Relaxed structures from a DFT study of CH3CHNH adsorbed on Rh(111)

They can include metastable forms and reference structures, such as a clean host or a free molecule. Learned potentials proposed many of the starting structures, and made any amorphous part.

A slab (C2H5NRh64), relaxed in rev-vdW-DF2 with the first 32 atoms held:
72
Lattice="10.7803 0 0 -5.3901 9.336 0 0 0 25" pbc="T T F"
Rh 0 1.556 6
Rh 2.695 1.556 6
Rh 5.39 1.556 6
Rh 8.085 1.556 6
Rh -1.347 3.89 6
Rh 1.347 3.89 6
Rh 4.043 3.89 6
Rh 6.738 3.89 6
Rh -2.695 6.224 6
Rh 0 6.224 6
Rh 2.695 6.224 6
Rh 5.39 6.224 6
Rh -4.043 8.558 6
Rh -1.348 8.558 6
Rh 1.348 8.558 6
Rh 4.043 8.558 6
Rh 1.347 0.778 8.2
Rh 4.043 0.778 8.2
Rh 6.738 0.778 8.2
Rh 9.433 0.778 8.2
Rh 0 3.112 8.2
Rh 2.695 3.112 8.2
Rh 5.39 3.112 8.2
Rh 8.085 3.112 8.2
Rh -1.347 5.446 8.2
Rh 1.347 5.446 8.2
Rh 4.043 5.446 8.2
Rh 6.738 5.446 8.2
Rh -2.695 7.78 8.2
Rh 0 7.78 8.2
Rh 2.695 7.78 8.2
Rh 5.39 7.78 8.2
Rh 2.679 0.002 10.368
Rh 5.38 0.005 10.37
Rh 8.087 0.004 10.373
Rh 10.777 0.001 10.362
Rh 1.33 2.326 10.387
Rh 4.025 2.336 10.365
Rh 6.735 2.336 10.355
Rh 9.433 2.33 10.374
Rh -0.008 4.668 10.367
Rh 2.683 4.675 10.37
Rh 5.379 4.682 10.362
Rh 8.077 4.675 10.371
Rh -1.356 7.007 10.362
Rh 1.343 7.009 10.367
Rh 4.041 7.023 10.39
Rh 6.729 7.014 10.368
Rh 2.705 1.569 12.526
Rh 5.375 1.569 12.529
Rh 8.025 1.591 12.514
Rh -1.363 3.905 12.536
Rh 1.328 3.889 12.533
Rh 4.032 3.898 12.531
Rh 6.719 3.899 12.529
Rh -2.696 6.221 12.533
Rh -0.002 6.225 12.53
Rh 2.687 6.239 12.535
Rh 5.383 6.213 12.524
Rh -1.342 8.56 12.531
Rh 1.328 8.564 12.536
Rh -0.021 1.548 12.616
Rh -3.993 8.538 12.631
Rh 4.039 8.578 12.617
N 10.292 0.275 14.171
C -4.673 8.924 14.569
H 9.696 0.66 14.916
H 1.946 1.332 15.022
H 5.873 7.929 14.988
C 1.645 0.371 15.474
H -2.839 9.122 15.686
H 1.148 0.594 16.439

A slab (C2H5NRh64), relaxed in rev-vdW-DF2 with the first 32 atoms held:
72
Lattice="10.7803 0 0 -5.3901 9.336 0 0 0 25" pbc="T T F"
Rh 0 1.556 6
Rh 2.695 1.556 6
Rh 5.39 1.556 6
Rh 8.085 1.556 6
Rh -1.347 3.89 6
Rh 1.347 3.89 6
Rh 4.043 3.89 6
Rh 6.738 3.89 6
Rh -2.695 6.224 6
Rh 0 6.224 6
Rh 2.695 6.224 6
Rh 5.39 6.224 6
Rh -4.043 8.558 6
Rh -1.348 8.558 6
Rh 1.348 8.558 6
Rh 4.043 8.558 6
Rh 1.347 0.778 8.2
Rh 4.043 0.778 8.2
Rh 6.738 0.778 8.2
Rh 9.433 0.778 8.2
Rh 0 3.112 8.2
Rh 2.695 3.112 8.2
Rh 5.39 3.112 8.2
Rh 8.085 3.112 8.2
Rh -1.347 5.446 8.2
Rh 1.347 5.446 8.2
Rh 4.043 5.446 8.2
Rh 6.738 5.446 8.2
Rh -2.695 7.78 8.2
Rh 0 7.78 8.2
Rh 2.695 7.78 8.2
Rh 5.39 7.78 8.2
Rh -0.007 0.019 10.389
Rh 2.686 0.005 10.361
Rh 5.384 0.004 10.364
Rh 8.083 0.005 10.363
Rh -1.346 2.333 10.385
Rh 1.327 2.33 10.389
Rh 4.03 2.337 10.366
Rh 6.736 2.338 10.363
Rh -0.005 4.667 10.362
Rh 2.685 4.667 10.366
Rh 5.383 4.672 10.365
Rh 8.08 4.668 10.362
Rh -1.354 7.005 10.364
Rh 1.341 7.006 10.365
Rh 4.039 7.011 10.366
Rh 6.728 7.011 10.367
Rh 2.708 1.562 12.527
Rh 5.382 1.562 12.531
Rh 8.052 1.558 12.524
Rh -1.366 3.918 12.522
Rh 1.344 3.907 12.527
Rh 4.036 3.897 12.533
Rh 6.726 3.897 12.532
Rh -2.704 6.228 12.531
Rh -0.008 6.231 12.532
Rh 2.687 6.229 12.533
Rh 5.38 6.226 12.533
Rh -4.042 8.544 12.527
Rh -1.348 8.558 12.526
Rh 1.338 8.561 12.531
Rh 4.025 8.553 12.526
Rh 0.003 1.555 12.693
N -0.2 1.677 14.707
H -1.035 2.221 14.952
H -3.876 8.857 15.041
H 2.48 0.999 15.098
C 1.691 0.44 15.642
C 0.454 1.243 15.732
H 2.068 0.155 16.632
H 0.06 1.495 16.725

A slab (C2H5NRh64), relaxed in rev-vdW-DF2 with the first 32 atoms held:
72
Lattice="10.7803 0 0 -5.3901 9.336 0 0 0 25" pbc="T T F"
Rh 0 1.556 6
Rh 2.695 1.556 6
Rh 5.39 1.556 6
Rh 8.085 1.556 6
Rh -1.347 3.89 6
Rh 1.347 3.89 6
Rh 4.043 3.89 6
Rh 6.738 3.89 6
Rh -2.695 6.224 6
Rh 0 6.224 6
Rh 2.695 6.224 6
Rh 5.39 6.224 6
Rh -4.043 8.558 6
Rh -1.348 8.558 6
Rh 1.348 8.558 6
Rh 4.043 8.558 6
Rh 1.347 0.778 8.2
Rh 4.043 0.778 8.2
Rh 6.738 0.778 8.2
Rh 9.433 0.778 8.2
Rh 0 3.112 8.2
Rh 2.695 3.112 8.2
Rh 5.39 3.112 8.2
Rh 8.085 3.112 8.2
Rh -1.347 5.446 8.2
Rh 1.347 5.446 8.2
Rh 4.043 5.446 8.2
Rh 6.738 5.446 8.2
Rh -2.695 7.78 8.2
Rh 0 7.78 8.2
Rh 2.695 7.78 8.2
Rh 5.39 7.78 8.2
Rh -0.004 0.009 10.366
Rh 2.686 0.009 10.366
Rh 5.383 0.003 10.364
Rh 8.079 0.004 10.365
Rh -1.349 2.339 10.363
Rh 4.034 2.339 10.361
Rh 6.731 2.338 10.364
Rh 1.341 2.354 10.389
Rh -2.697 4.673 10.362
Rh 0.002 4.667 10.385
Rh 2.675 4.665 10.389
Rh 5.377 4.671 10.367
Rh -1.352 7.001 10.363
Rh 1.342 7.001 10.363
Rh 4.033 7.001 10.366
Rh 6.731 7.006 10.365
Rh 2.696 1.542 12.527
Rh -0.017 1.551 12.527
Rh 5.39 1.556 12.526
Rh 8.075 1.56 12.532
Rh -1.381 3.892 12.523
Rh 4.055 3.896 12.527
Rh 6.729 3.896 12.531
Rh -2.707 6.231 12.532
Rh 2.691 6.242 12.526
Rh 5.384 6.232 12.533
Rh -0.018 6.252 12.523
Rh -4.052 8.56 12.533
Rh -1.357 8.563 12.531
Rh 1.34 8.565 12.531
Rh 4.034 8.563 12.533
Rh 1.35 3.889 12.694
N 1.143 4.011 14.708
H 0.266 4.485 14.952
H 3.023 1.989 15.094
H 3.86 3.544 15.055
C 3.135 2.945 15.646
C 1.836 3.646 15.734
H 3.559 2.743 16.637
H 1.426 3.874 16.726

A slab (C2H5NRh64), relaxed in rev-vdW-DF2 with the first 32 atoms held:
72
Lattice="10.7803 0 0 -5.3901 9.336 0 0 0 25" pbc="T T F"
Rh 0 1.556 6
Rh 2.695 1.556 6
Rh 5.39 1.556 6
Rh 8.085 1.556 6
Rh -1.347 3.89 6
Rh 1.347 3.89 6
Rh 4.043 3.89 6
Rh 6.738 3.89 6
Rh -2.695 6.224 6
Rh 0 6.224 6
Rh 2.695 6.224 6
Rh 5.39 6.224 6
Rh -4.043 8.558 6
Rh -1.348 8.558 6
Rh 1.348 8.558 6
Rh 4.043 8.558 6
Rh 1.347 0.778 8.2
Rh 4.043 0.778 8.2
Rh 6.738 0.778 8.2
Rh 9.433 0.778 8.2
Rh 0 3.112 8.2
Rh 2.695 3.112 8.2
Rh 5.39 3.112 8.2
Rh 8.085 3.112 8.2
Rh -1.347 5.446 8.2
Rh 1.347 5.446 8.2
Rh 4.043 5.446 8.2
Rh 6.738 5.446 8.2
Rh -2.695 7.78 8.2
Rh 0 7.78 8.2
Rh 2.695 7.78 8.2
Rh 5.39 7.78 8.2
Rh 2.695 0.034 10.411
Rh 5.381 0.004 10.365
Rh 8.078 0 10.364
Rh 1.344 2.338 10.372
Rh 4.03 2.332 10.364
Rh 6.727 2.335 10.363
Rh 9.432 2.333 10.36
Rh -2.689 4.672 10.359
Rh 0.016 4.658 10.402
Rh 2.685 4.664 10.37
Rh 5.383 4.665 10.355
Rh -4.039 7.01 10.359
Rh -1.348 7.006 10.372
Rh 1.345 7.001 10.364
Rh 4.036 7.001 10.362
Rh 5.388 9.334 10.356
Rh -0.07 1.535 12.504
Rh 5.392 1.552 12.532
Rh 8.06 1.556 12.527
Rh -1.375 3.893 12.533
Rh 4.095 3.922 12.49
Rh 6.739 3.895 12.526
Rh -2.701 6.224 12.531
Rh -0.001 6.225 12.538
Rh 2.692 6.246 12.531
Rh 5.388 6.225 12.524
Rh -4.06 8.527 12.522
Rh -1.347 8.553 12.543
Rh 1.336 8.559 12.534
Rh 4.028 8.551 12.528
Rh 1.311 3.904 12.629
Rh 2.671 1.53 12.707
N 2.176 2.967 14.255
H 0.837 1.417 14.701
C 1.908 1.691 14.707
H 2.994 3.4 14.707
H 3.793 1.337 15.701
C 2.726 1.089 15.812
H -2.766 9.332 15.804
H 2.372 1.458 16.791

A slab (C2H5NRh64), relaxed in rev-vdW-DF2 with the first 32 atoms held:
72
Lattice="10.7803 0 0 -5.3901 9.336 0 0 0 25" pbc="T T F"
Rh 0 1.556 6
Rh 2.695 1.556 6
Rh 5.39 1.556 6
Rh 8.085 1.556 6
Rh -1.347 3.89 6
Rh 1.347 3.89 6
Rh 4.043 3.89 6
Rh 6.738 3.89 6
Rh -2.695 6.224 6
Rh 0 6.224 6
Rh 2.695 6.224 6
Rh 5.39 6.224 6
Rh -4.043 8.558 6
Rh -1.348 8.558 6
Rh 1.348 8.558 6
Rh 4.043 8.558 6
Rh 1.347 0.778 8.2
Rh 4.043 0.778 8.2
Rh 6.738 0.778 8.2
Rh 9.433 0.778 8.2
Rh 0 3.112 8.2
Rh 2.695 3.112 8.2
Rh 5.39 3.112 8.2
Rh 8.085 3.112 8.2
Rh -1.347 5.446 8.2
Rh 1.347 5.446 8.2
Rh 4.043 5.446 8.2
Rh 6.738 5.446 8.2
Rh -2.695 7.78 8.2
Rh 0 7.78 8.2
Rh 2.695 7.78 8.2
Rh 5.39 7.78 8.2
Rh 2.688 0 10.364
Rh 8.085 0.034 10.411
Rh 10.771 0.003 10.365
Rh 1.337 2.335 10.363
Rh 4.041 2.333 10.36
Rh 6.734 2.338 10.372
Rh 9.42 2.332 10.364
Rh -0.007 4.665 10.355
Rh 2.701 4.672 10.359
Rh 5.406 4.658 10.402
Rh 8.075 4.664 10.37
Rh -1.355 7.001 10.362
Rh 1.351 7.01 10.359
Rh 4.043 7.006 10.372
Rh 6.735 7.001 10.364
Rh -0.002 9.334 10.355
Rh 5.32 1.535 12.503
Rh 0.001 1.552 12.532
Rh 2.67 1.556 12.527
Rh -1.296 3.922 12.491
Rh 1.349 3.895 12.526
Rh 4.016 3.893 12.533
Rh -2.698 6.246 12.531
Rh -0.002 6.225 12.524
Rh 2.689 6.224 12.531
Rh 5.389 6.224 12.538
Rh 1.33 8.527 12.522
Rh -4.054 8.559 12.534
Rh -1.362 8.551 12.528
Rh 4.043 8.553 12.543
Rh 6.701 3.903 12.63
Rh 8.061 1.53 12.706
N 7.566 2.966 14.257
H 6.23 1.414 14.7
C 7.299 1.69 14.708
H 8.384 3.4 14.707
H 9.186 1.329 15.695
C 8.119 1.085 15.809
H 2.623 9.328 15.798
H 7.768 1.452 16.79
